Relaxed structures: P42/mnm ZnF2(100) on Fm-3m LaP(100)

4 cells of ZnF2(100) on 3 of LaP(100), with [001] along [001]; the film is strained by −3.1% and −3.4% in the plane and +4.7% along its normal. The learned potential PET-MAD placed the film on the substrate, for up to three pairs of terminations. DFT then relaxed up to 6 Å on each side of the interface, with the rest of the substrate held and the rest of the film rigid, and the same atoms of each slab alone.

The interface (64 F, 24 La, 24 P and 32 Zn atoms), relaxed in r2SCAN+rVV10:
144
Lattice="4.2778 4.2778 0 -8.5556 4.2778 0 0 0 56" pbc="T T F"
P -0.001 0.009 6.981
La -2.137 2.151 7.033
La 2.141 2.151 7.033
P -4.279 4.287 6.981
P -0.001 4.287 6.981
La -2.137 6.429 7.033
P -2.145 2.144 9.944
P 2.133 2.144 9.944
P -2.145 6.421 9.944
La 0.003 0.008 9.976
La -4.275 4.286 9.976
La 0.003 4.286 9.976
P 0 0 12.956
La -2.139 2.139 12.956
La 2.139 2.139 12.956
P -4.278 4.278 12.956
P 0 4.278 12.956
La -2.139 6.417 12.956
La 0 0 15.981
P -2.139 2.139 15.981
P 2.139 2.139 15.981
La -4.278 4.278 15.981
La 0 4.278 15.981
P -2.139 6.417 15.981
P 0 0 19.006
La -2.139 2.139 19.006
La 2.139 2.139 19.006
P -4.278 4.278 19.006
P 0 4.278 19.006
La -2.139 6.417 19.006
La 0 0 22.031
P -2.139 2.139 22.031
P 2.139 2.139 22.031
La -4.278 4.278 22.031
La 0 4.278 22.031
P -2.139 6.417 22.031
P -0.01 0.007 25.015
La -2.134 2.13 25.006
La -2.139 6.414 25.025
P -4.255 4.252 25.089
P 0.012 4.261 25.09
La -6.387 6.384 25.065
P -2.263 6.536 27.842
P -2.046 2.04 27.882
La -0.097 4.369 28.02
P -6.306 6.3 28.038
La -4.261 8.533 28.014
La -4.209 4.202 28.189
F -1.977 4.303 29.835
F -0.031 6.25 29.837
Zn -2.016 2.009 30.237
F 0.332 1.357 30.281
F 2.913 3.937 30.281
Zn -6.265 6.256 30.462
Zn -0.732 5.003 31.204
Zn -3.886 8.155 31.294
F -6.313 4.321 31.558
F -4.331 6.304 31.558
F -1.044 3.086 31.74
F 1.184 5.311 31.741
F 1.596 2.672 32.401
F -3.779 3.766 32.514
F -1.698 5.965 32.509
F -0.487 0.476 32.763
Zn -5.522 3.469 33.316
Zn -3.48 5.51 33.315
Zn -0.18 2.342 33.379
Zn 1.926 4.447 33.38
F -3.09 7.356 34.132
F 0.112 4.155 34.171
F -5.25 5.239 34.212
F -1.98 1.97 34.261
F 0.676 1.472 34.947
F -4.685 2.523 34.906
F 2.793 3.59 34.948
F -2.535 4.672 34.905
Zn -2.898 2.885 35.787
Zn -0.759 5.024 35.787
Zn -6.106 6.094 35.787
Zn -3.967 8.232 35.787
F -1.188 3.317 36.756
F -6.535 4.386 36.756
F 0.951 5.456 36.756
F -4.396 6.525 36.756
F -0.653 0.643 37.27
F 1.486 2.782 37.27
F -3.861 3.851 37.27
F -1.722 5.99 37.27
Zn -0.224 2.349 38.239
Zn -5.572 3.418 38.239
Zn 1.915 4.488 38.239
Zn -3.433 5.557 38.239
F -1.933 1.915 39.211
F 0.206 4.053 39.211
F -5.141 5.123 39.211
F -3.002 7.262 39.211
F 0.74 1.381 39.72
F -4.607 2.45 39.72
F 2.879 3.52 39.72
F -2.468 4.589 39.72
Zn -2.898 2.885 40.691
Zn -0.759 5.024 40.691
Zn -6.106 6.094 40.691
Zn -3.967 8.232 40.691
F -1.188 3.317 41.659
F -6.535 4.386 41.659
F 0.951 5.456 41.659
F -4.396 6.525 41.659
F -0.653 0.643 42.174
F 1.486 2.782 42.174
F -3.861 3.851 42.174
F -1.722 5.99 42.174
Zn -0.224 2.349 43.143
Zn -5.572 3.418 43.143
Zn 1.915 4.488 43.143
Zn -3.433 5.557 43.143
F -1.981 1.967 44.043
F 0.158 4.106 44.043
F -5.189 5.175 44.043
F -3.05 7.314 44.043
F 0.692 1.437 44.697
F -4.655 2.507 44.697
F 2.831 3.576 44.697
F -2.516 4.646 44.697
Zn -2.887 2.878 45.593
Zn -0.749 5.017 45.593
Zn -6.096 6.086 45.593
Zn -3.957 8.225 45.593
F -1.092 3.22 46.448
F -6.439 4.289 46.448
F 1.047 5.359 46.448
F -4.3 6.428 46.448
F -0.525 0.513 47.21
F 1.614 2.652 47.21
F -3.734 3.721 47.21
F -1.595 5.86 47.21
Zn -0.238 2.366 48.05
Zn -5.585 3.436 48.05
Zn 1.901 4.505 48.05
Zn -3.446 5.575 48.05
F -1.76 1.75 49.039
F 0.379 3.889 49.039
F -4.969 4.958 49.039
F -2.83 7.097 49.039

The strained slab of P42/mnm ZnF2(100) alone (64 F and 32 Zn atoms), relaxed in r2SCAN+rVV10:
96
Lattice="4.2778 4.2778 0 -8.5556 4.2778 0 0 0 33.6" pbc="T T F"
F 0.924 1.204 7.226
F -4.423 2.274 7.226
F 3.063 3.343 7.226
F -2.284 4.412 7.226
Zn -2.901 2.89 8.216
Zn -0.762 5.029 8.216
Zn -6.109 6.098 8.216
Zn -3.97 8.237 8.216
F -1.048 3.175 9.056
F -6.396 4.244 9.056
F 1.091 5.313 9.056
F -4.257 6.383 9.056
F -0.546 0.533 9.818
F 1.593 2.672 9.818
F -3.755 3.742 9.818
F -1.616 5.881 9.818
Zn -0.203 2.331 10.672
Zn -5.551 3.401 10.672
Zn 1.936 4.47 10.672
Zn -3.412 5.54 10.672
F -1.971 1.959 11.567
F 0.168 4.098 11.567
F -5.179 5.167 11.567
F -3.04 7.306 11.567
F 0.704 1.42 12.219
F -4.643 2.49 12.219
F 2.843 3.559 12.219
F -2.504 4.628 12.219
Zn -2.885 2.87 13.122
Zn -0.746 5.009 13.122
Zn -6.093 6.078 13.122
Zn -3.954 8.217 13.122
F -1.175 3.302 14.091
F -6.522 4.371 14.091
F 0.964 5.441 14.091
F -4.383 6.51 14.091
F -0.64 0.628 14.605
F 1.499 2.767 14.605
F -3.848 3.836 14.605
F -1.709 5.975 14.605
Zn -0.211 2.333 15.574
Zn -5.559 3.403 15.574
Zn 1.928 4.472 15.574
Zn -3.42 5.542 15.574
F -1.92 1.899 16.546
F 0.219 4.038 16.546
F -5.128 5.108 16.546
F -2.989 7.247 16.546
F 0.753 1.366 17.055
F -4.594 2.435 17.055
F 2.892 3.505 17.055
F -2.455 4.574 17.055
Zn -2.885 2.87 18.026
Zn -0.746 5.009 18.026
Zn -6.093 6.078 18.026
Zn -3.954 8.217 18.026
F -1.175 3.302 18.994
F -6.522 4.371 18.994
F 0.964 5.441 18.994
F -4.383 6.51 18.994
F -0.64 0.628 19.509
F 1.499 2.767 19.509
F -3.848 3.836 19.509
F -1.709 5.975 19.509
Zn -0.211 2.333 20.477
Zn -5.559 3.403 20.477
Zn 1.928 4.472 20.477
Zn -3.42 5.542 20.477
F -1.968 1.952 21.378
F 0.171 4.091 21.378
F -5.176 5.16 21.378
F -3.037 7.299 21.378
F 0.705 1.422 22.032
F -4.642 2.491 22.032
F 2.844 3.561 22.032
F -2.504 4.63 22.032
Zn -2.875 2.863 22.928
Zn -0.736 5.002 22.928
Zn -6.083 6.071 22.928
Zn -3.944 8.21 22.928
F -1.079 3.204 23.782
F -6.426 4.274 23.782
F 1.06 5.343 23.782
F -4.287 6.413 23.782
F -0.512 0.498 24.544
F 1.627 2.636 24.544
F -3.721 3.706 24.544
F -1.582 5.845 24.544
Zn -0.225 2.351 25.384
Zn -5.572 3.421 25.384
Zn 1.914 4.49 25.384
Zn -3.433 5.559 25.384
F -1.747 1.735 26.374
F 0.392 3.873 26.374
F -4.956 4.943 26.374
F -2.817 7.082 26.374
